Relaxed crystal structures

Hf5Hg3 (P4/mmm), relaxed in r2SCAN:
{"group": "P4/mmm", "cell": {"a": 3.28, "c": 15.83}, "sites": [["Hf", "1a", 0, 0, 0], ["Hf", "2g", 0, 0, 0.249], ["Hf", "2h", 0.5, 0.5, 0.3757], ["Hg", "1b", 0, 0, 0.5], ["Hg", "2h", 0.5, 0.5, 0.1237]]}

HfPdCuIn (F-43m), relaxed in r2SCAN:
{"group": "F-43m", "cell": {"a": 6.457}, "sites": [["Hf", "4a", 0, 0, 0], ["Pd", "4c", 0.25, 0.25, 0.25], ["Cu", "4d", 0.75, 0.75, 0.75], ["In", "4b", 0.5, 0.5, 0.5]]}

Hf2Ni3Si (R-3m), relaxed in r2SCAN:
{"group": "R-3m", "cell": {"a": 4.914, "c": 11.737}, "sites": [["Hf", "6c", 0, 0, 0.3749], ["Ni", "9d", 0.5, 0, 0.5], ["Si", "3a", 0, 0, 0]]}

Hf5Hg3 (I4/mcm), relaxed in r2SCAN:
{"group": "I4/mcm", "cell": {"a": 11.072, "c": 5.543}, "sites": [["Hf", "4b", 0, 0.5, 0.25], ["Hf", "16k", 0.0798, 0.2242, 0], ["Hg", "4a", 0, 0, 0.25], ["Hg", "8h", 0.1646, 0.6646, 0]]}
